Relaxed structures: In0.25Ga0.75Sb/In0.375Al0.625Sb on In0.125Al0.875Sb(001)

Each layer is strained to the substrate's lattice, and an alloy is one quasirandom cell.

Bulk In0.375Al0.625Sb, strained in its (001) plane (In0.375Al0.625Sb), relaxed in r2SCAN+rVV10:
{"group": "Pm", "cell": {"a": 8.782, "b": 8.782, "c": 12.767, "beta": 90.0}, "sites": [["Al", "1a", 0.5028, 0, 0.059], ["Al", "1b", 0.5027, 0.5, 0.0591], ["Al", "1b", 0.5042, 0.5, 0.566], ["Al", "1b", 0.9973, 0.5, 0.0592], ["Al", "2c", 0.2535, 0.2532, 0.8161], ["Al", "2c", 0.7465, 0.2532, 0.309], ["Al", "2c", 0.747, 0.2532, 0.8158], ["In", "1a", 0.5045, 0, 0.5661], ["In", "1a", 0.9948, 0, 0.5659], ["In", "1a", 0.9974, 0, 0.0592], ["In", "1b", 0.9953, 0.5, 0.5657], ["In", "2c", 0.2535, 0.2538, 0.3086], ["Sb", "1a", 0.2497, 0, 0.4377], ["Sb", "1a", 0.2606, 0, 0.9334], ["Sb", "1a", 0.7392, 0, 0.9302], ["Sb", "1a", 0.7495, 0, 0.4253], ["Sb", "1b", 0.2502, 0.5, 0.9407], ["Sb", "1b", 0.2603, 0.5, 0.4456], ["Sb", "1b", 0.7389, 0.5, 0.433], ["Sb", "1b", 0.75, 0.5, 0.9377], ["Sb", "2c", 0.5015, 0.2606, 0.6934], ["Sb", "2c", 0.5097, 0.2501, 0.1782], ["Sb", "2c", 0.9905, 0.2608, 0.1858], ["Sb", "2c", 0.9991, 0.2501, 0.701]]}

A superlattice of the two layers (15 Al, 17 Ga, 16 In and 48 Sb atoms), relaxed in r2SCAN:
96
Lattice="8.7823 0 0 0 8.7823 0 0 0 37.8076" pbc="T T T"
Ga 8.734 4.432 0.721
Ga 4.445 8.741 0.737
In 8.74 8.74 0.715
Ga 4.427 4.423 0.768
Sb 2.178 4.419 2.164
Sb 2.287 8.758 2.23
Sb 6.591 4.407 2.336
Sb 6.509 8.77 2.404
In 2.201 2.215 3.868
Ga 6.57 2.212 3.893
In 2.201 6.569 3.92
Ga 6.571 6.572 3.889
Sb 4.468 2.207 5.507
Sb 8.696 2.194 5.49
Sb 4.495 6.575 5.502
Sb 8.67 6.589 5.484
Ga 4.436 4.401 6.994
Ga 8.729 4.402 6.993
Ga 4.438 8.771 6.998
Ga 8.73 8.771 6.996
Sb 2.204 4.47 8.422
Sb 2.192 8.697 8.441
Sb 6.57 4.389 8.548
Sb 6.586 0.003 8.567
Ga 2.214 6.571 10.036
Ga 6.575 6.575 10.049
In 2.211 2.203 10.053
Ga 6.57 2.208 10.05
Sb 8.773 6.509 11.525
Sb 8.677 2.28 11.605
Sb 4.41 6.594 11.591
Sb 4.496 2.186 11.669
Ga 4.438 4.405 13.119
Ga 8.72 4.413 13.145
Ga 4.459 8.766 13.159
In 8.733 8.766 13.172
Sb 2.202 4.381 14.534
Sb 2.3 0.016 14.655
Sb 6.559 4.408 14.736
Sb 6.499 8.776 14.855
In 2.228 2.238 16.319
Ga 6.544 2.234 16.317
In 2.229 6.55 16.27
Ga 6.545 6.557 16.307
Sb 8.696 6.514 17.825
Sb 8.686 2.273 17.881
Sb 4.471 6.564 17.935
Sb 4.48 2.217 17.991
Al 8.744 4.423 19.446
Al 4.426 4.419 19.494
Al 4.429 8.754 19.456
In 8.75 8.758 19.487
Sb 2.184 4.479 20.945
Sb 6.596 4.482 21.025
Sb 2.3 8.698 21.043
Sb 6.483 8.696 21.122
In 2.23 2.228 22.618
Al 2.225 6.556 22.624
In 6.556 2.228 22.672
Al 6.56 6.557 22.683
Sb 0.015 6.582 24.132
Sb 4.378 6.484 24.231
Sb 0.017 2.191 24.29
Sb 4.377 2.288 24.39
In 0.009 4.429 25.927
Al 4.386 4.426 25.926
In 0.009 8.735 25.922
In 4.386 8.739 25.917
Sb 6.495 4.404 27.544
Sb 2.292 4.404 27.553
Sb 2.197 8.774 27.646
Sb 6.588 8.774 27.636
Al 2.224 2.224 29.107
Al 6.561 2.224 29.106
Al 2.224 6.563 29.104
Al 6.56 6.563 29.103
Sb 0.004 2.292 30.599
Sb 0.004 6.485 30.559
Sb 4.39 2.187 30.689
Sb 4.389 6.596 30.652
Al 0.011 4.414 32.209
Al 4.385 4.414 32.175
In 0.011 8.757 32.189
Al 4.384 8.758 32.218
Sb 2.219 4.474 33.724
Sb 6.569 4.477 33.685
Sb 2.277 8.699 33.835
Sb 6.508 8.698 33.799
In 6.55 2.235 35.345
In 2.239 2.232 35.405
Al 2.234 6.547 35.402
Al 6.556 6.547 35.352
Sb 8.76 6.491 36.852
Sb 8.758 2.29 37.012
Sb 4.423 6.563 36.974
Sb 4.425 2.205 37.133
